Relaxed structures from a DFT study of a (001) superlattice of rutile TiO2 and ZrO2; 1 and 1 cation planes in turn, stress-free

They can include metastable forms, forms that only their symmetry keeps from distorting, and reference structures, such as a clean host or a free molecule. Many lattices were held, and may come from another functional. Learned potentials proposed many of the starting structures, and made any amorphous part.

A crystal, started in the rutile structure (TiZrO4), relaxed in PBEsol with the lattice free:
{"group": "Cmc2_1", "cell": {"a": 6.575, "b": 6.778, "c": 6.293}, "sites": [["O", "4a", 0, 0.3032, 0.7625], ["O", "4a", 0, 0.3188, 0.2521], ["O", "8b", 0.2054, 0.0013, 0.5048], ["Ti", "4a", 0, 0.4852, 0.968], ["Zr", "4a", 0, 0.0124, 0.2533]]}

A crystal, started in the rutile structure (TiZrO4), relaxed in r2SCAN+rVV10 with the lattice free:
{"group": "Cmc2_1", "cell": {"a": 6.579, "b": 6.763, "c": 6.31}, "sites": [["O", "4a", 0, 0.3067, 0.7605], ["O", "4a", 0, 0.3167, 0.2533], ["O", "8b", 0.2058, 0.0008, 0.5046], ["Ti", "4a", 0, 0.4898, 0.9692], ["Zr", "4a", 0, 0.0082, 0.2532]]}

A crystal, started in the rutile structure (TiZrO4), relaxed in LDA with the lattice free:
{"group": "Cmc2_1", "cell": {"a": 6.536, "b": 6.702, "c": 6.239}, "sites": [["O", "4a", 0, 0.3066, 0.7591], ["O", "4a", 0, 0.3172, 0.2524], ["O", "8b", 0.2061, 0.0006, 0.5047], ["Ti", "4a", 0, 0.489, 0.9712], ["Zr", "4a", 0, 0.0083, 0.2533]]}
